Relaxed surfaces of TiZnGa2 (P4/mmm)

Miller indices refer to the conventional cell with roughly a = 3.9 Å, c = 3.9 Å. A slab's termination, or an adsorbate's site, needn't be the most stable one. Unless it was free, the lattice is the bulk crystal's, which may come from another functional.

A (111) slab (8 Ga, 4 Ti and 4 Zn atoms), relaxed in RPBE:
16
Lattice="5.6124 0 0 2.7398 4.8982 0 0 0 21.5991" pbc="T T F"
Zn 1.421 0.833 7.083
Ga 4.231 0.833 7.082
Ga 2.792 3.286 7.082
Ti 5.593 3.28 7.469
Ga 5.668 1.659 9.597
Ga 4.215 4.136 9.597
Zn 7.065 4.144 9.578
Ti 2.86 1.677 9.737
Ti 0.146 0.085 11.862
Ga 2.95 0.103 12.002
Ga 1.53 2.524 12.002
Zn 4.292 2.517 12.021
Ti 5.765 3.381 14.13
Zn 1.584 0.929 14.516
Ga 4.387 0.93 14.517
Ga 2.953 3.375 14.517

A (111) slab with H added as an adsorbate (24 Ga, 1 H, 12 Ti and 12 Zn atoms), relaxed in RPBE with the first 24 atoms held:
49
Lattice="8.3522 4.8982 0 -0.1328 9.7964 0 0 0 21.5991" pbc="T T F"
Zn 1.421 0.833 5.833
Ga 2.792 3.286 5.832
Ga 1.358 5.731 5.832
Zn 4.161 5.732 5.833
Ga 6.971 5.731 5.832
Ga -0.081 8.184 5.832
Ga 5.532 8.184 5.832
Ga 4.098 10.629 5.832
Zn 6.901 10.63 5.833
Ti -0.019 3.28 6.219
Ti 5.593 3.28 6.219
Ti 2.72 8.178 6.219
Ga 0.055 1.659 8.347
Zn 1.453 4.144 8.328
Ga 4.215 4.136 8.347
Zn 7.065 4.144 8.328
Ga 2.795 6.557 8.347
Ga 1.342 9.035 8.347
Zn 4.193 9.042 8.328
Ga 6.955 9.035 8.347
Ga 5.535 11.456 8.347
Ti 2.86 1.677 8.487
Ti -0.013 6.575 8.487
Ti 5.599 6.575 8.487
Ti 2.876 4.975 10.616
Ti 0.016 9.873 10.611
Ti 5.63 9.876 10.618
Ga 0.073 5.003 10.73
Ga 5.69 5 10.743
Ga 2.819 9.898 10.741
Ga 7.007 12.323 10.736
Ga 1.524 2.527 10.75
Zn 1.413 7.418 10.754
Ga 4.269 7.417 10.75
Zn 7.04 7.407 10.772
Zn 4.156 12.308 10.773
Ti 0.155 3.426 12.894
Ti 2.879 8.282 12.873
Ti 5.641 13.179 12.87
Ga 1.712 5.865 13.211
Ga 0.082 8.259 13.249
Ga 5.671 8.264 13.23
Zn 6.906 10.768 13.235
Zn 1.566 0.94 13.263
Ga 2.979 3.369 13.251
Zn 4.412 5.814 13.311
Ga 7.158 5.84 13.257
Ga 4.202 10.721 13.283
H 0.082 5.067 13.897

A (111) slab with H added as an adsorbate (24 Ga, 1 H, 12 Ti and 12 Zn atoms), relaxed in RPBE with the first 24 atoms held:
49
Lattice="8.3522 4.8982 0 -0.1328 9.7964 0 0 0 21.5991" pbc="T T F"
Zn 1.421 0.833 5.833
Ga 2.792 3.286 5.832
Ga 1.358 5.731 5.832
Zn 4.161 5.732 5.833
Ga 6.971 5.731 5.832
Ga -0.081 8.184 5.832
Ga 5.532 8.184 5.832
Ga 4.098 10.629 5.832
Zn 6.901 10.63 5.833
Ti -0.019 3.28 6.219
Ti 5.593 3.28 6.219
Ti 2.72 8.178 6.219
Ga 0.055 1.659 8.347
Zn 1.453 4.144 8.328
Ga 4.215 4.136 8.347
Zn 7.065 4.144 8.328
Ga 2.795 6.557 8.347
Ga 1.342 9.035 8.347
Zn 4.193 9.042 8.328
Ga 6.955 9.035 8.347
Ga 5.535 11.456 8.347
Ti 2.86 1.677 8.487
Ti -0.013 6.575 8.487
Ti 5.599 6.575 8.487
Ti 2.881 4.979 10.615
Ti 0.016 9.879 10.602
Ti 5.628 9.877 10.606
Ga 1.502 2.524 10.697
Ga 4.261 7.435 10.72
Ga 0.074 5.012 10.751
Ga 5.688 5.016 10.779
Zn 1.411 7.413 10.772
Zn 7.03 7.416 10.764
Ga 2.818 9.908 10.76
Zn 4.161 12.311 10.789
Ga 6.988 12.34 10.75
Ti 0.172 3.379 12.862
Ti 5.744 3.401 12.937
Ti 2.901 8.266 12.87
Ga 2.878 3.26 13.174
Ga 1.545 5.822 13.236
Ga 7.193 5.845 13.248
Zn 4.359 5.953 13.254
Ga 0.083 8.257 13.263
Ga 5.739 8.293 13.255
Zn 1.453 10.659 13.28
Ga 4.274 10.703 13.29
Zn 7.08 10.729 13.274
H 4.399 4.266 13.985

A (111) slab with S added as an adsorbate (24 Ga, 1 S, 12 Ti and 12 Zn atoms), relaxed in RPBE with the first 24 atoms held:
49
Lattice="8.3522 4.8982 0 -0.1328 9.7964 0 0 0 21.5991" pbc="T T F"
Zn 1.421 0.833 5.833
Ga 2.792 3.286 5.832
Ga 1.358 5.731 5.832
Zn 4.161 5.732 5.833
Ga 6.971 5.731 5.832
Ga -0.081 8.184 5.832
Ga 5.532 8.184 5.832
Ga 4.098 10.629 5.832
Zn 6.901 10.63 5.833
Ti -0.019 3.28 6.219
Ti 5.593 3.28 6.219
Ti 2.72 8.178 6.219
Ga 0.055 1.659 8.347
Zn 1.453 4.144 8.328
Ga 4.215 4.136 8.347
Zn 7.065 4.144 8.328
Ga 2.795 6.557 8.347
Ga 1.342 9.035 8.347
Zn 4.193 9.042 8.328
Ga 6.955 9.035 8.347
Ga 5.535 11.456 8.347
Ti 2.86 1.677 8.487
Ti -0.013 6.575 8.487
Ti 5.599 6.575 8.487
Ti 2.885 4.981 10.605
Ti 0.032 9.877 10.647
Ga 1.526 2.537 10.731
Zn 4.286 2.538 10.739
Ga 0.066 5.018 10.745
Ga 5.697 5.02 10.732
Zn 1.434 7.4 10.744
Ga 4.245 7.422 10.717
Ti 5.592 9.871 10.663
Ga 6.981 12.317 10.721
Zn 7.041 7.408 10.751
Ga 2.81 9.922 10.774
Ti 0.156 3.405 12.86
Ti 5.756 3.427 12.86
Ti 2.88 8.311 12.95
Ga 0.009 8.222 13.091
Ga 5.75 8.232 13.122
Ga 2.953 3.424 13.216
Zn 1.426 1.081 13.335
Ga 1.522 5.835 13.29
Zn 4.314 5.846 13.263
Ga 7.094 5.837 13.293
Zn 7.13 10.714 13.321
Ga 4.465 10.882 13.285
S 2.912 9.768 14.758

A (111) slab with S added as an adsorbate (24 Ga, 1 S, 12 Ti and 12 Zn atoms), relaxed in RPBE with the first 24 atoms held:
49
Lattice="8.3522 4.8982 0 -0.1328 9.7964 0 0 0 21.5991" pbc="T T F"
Zn 1.421 0.833 5.833
Ga 2.792 3.286 5.832
Ga 1.358 5.731 5.832
Zn 4.161 5.732 5.833
Ga 6.971 5.731 5.832
Ga -0.081 8.184 5.832
Ga 5.532 8.184 5.832
Ga 4.098 10.629 5.832
Zn 6.901 10.63 5.833
Ti -0.019 3.28 6.219
Ti 5.593 3.28 6.219
Ti 2.72 8.178 6.219
Ga 0.055 1.659 8.347
Zn 1.453 4.144 8.328
Ga 4.215 4.136 8.347
Zn 7.065 4.144 8.328
Ga 2.795 6.557 8.347
Ga 1.342 9.035 8.347
Zn 4.193 9.042 8.328
Ga 6.955 9.035 8.347
Ga 5.535 11.456 8.347
Ti 2.86 1.677 8.487
Ti -0.013 6.575 8.487
Ti 5.599 6.575 8.487
Ti 2.875 4.985 10.644
Ti 0.027 9.888 10.611
Ti 5.626 9.867 10.607
Ga 1.503 2.537 10.682
Ga 0.067 5.018 10.731
Ga 4.254 7.427 10.71
Zn 7.028 7.425 10.729
Ga 2.821 9.905 10.725
Ga 6.99 12.349 10.743
Zn 4.284 2.531 10.849
Ga 5.676 5.018 10.818
Zn 1.404 7.42 10.756
Ti 0.144 3.394 12.841
Ti 2.885 8.283 12.841
Ti 5.767 3.394 13.023
Ga 1.5 5.847 13.188
Ga 7.265 5.877 13.156
Ga 5.721 8.28 13.238
Ga 4.285 10.663 13.193
Ga 2.785 3.302 13.305
Ga 0.094 8.27 13.276
Zn 1.489 10.691 13.251
Zn 7.075 10.724 13.264
Zn 4.267 6.029 13.358
S 4.493 4.14 14.818

A (111) slab with S added as an adsorbate (24 Ga, 1 S, 12 Ti and 12 Zn atoms), relaxed in RPBE with the first 24 atoms held:
49
Lattice="8.3522 4.8982 0 -0.1328 9.7964 0 0 0 21.5991" pbc="T T F"
Zn 1.421 0.833 5.833
Ga 2.792 3.286 5.832
Ga 1.358 5.731 5.832
Zn 4.161 5.732 5.833
Ga 6.971 5.731 5.832
Ga -0.081 8.184 5.832
Ga 5.532 8.184 5.832
Ga 4.098 10.629 5.832
Zn 6.901 10.63 5.833
Ti -0.019 3.28 6.219
Ti 5.593 3.28 6.219
Ti 2.72 8.178 6.219
Ga 0.055 1.659 8.347
Zn 1.453 4.144 8.328
Ga 4.215 4.136 8.347
Zn 7.065 4.144 8.328
Ga 2.795 6.557 8.347
Ga 1.342 9.035 8.347
Zn 4.193 9.042 8.328
Ga 6.955 9.035 8.347
Ga 5.535 11.456 8.347
Ti 2.86 1.677 8.487
Ti -0.013 6.575 8.487
Ti 5.599 6.575 8.487
Ti 0.128 0.092 10.615
Ti 2.882 4.965 10.615
Ga 1.527 2.528 10.714
Zn 4.297 2.535 10.705
Ga 0.084 5.004 10.733
Ga 5.691 4.996 10.714
Zn 7.05 7.411 10.705
Ti 5.625 9.881 10.665
Ga 7.015 12.325 10.733
Zn 1.428 7.42 10.76
Ga 4.27 7.423 10.796
Ga 2.818 9.899 10.796
Ti 0.156 3.375 12.847
Ti 5.762 3.387 12.847
Ti 2.847 8.252 12.981
Zn 1.461 0.95 13.169
Zn 4.282 5.709 13.169
Ga 5.866 8.282 13.225
Zn 7.096 10.745 13.23
Ga 4.346 10.873 13.225
Ga 2.914 3.335 13.256
Ga 1.489 5.801 13.253
Ga 7.073 5.813 13.256
Ga 0.045 8.264 13.253
S 4.085 8.979 14.794
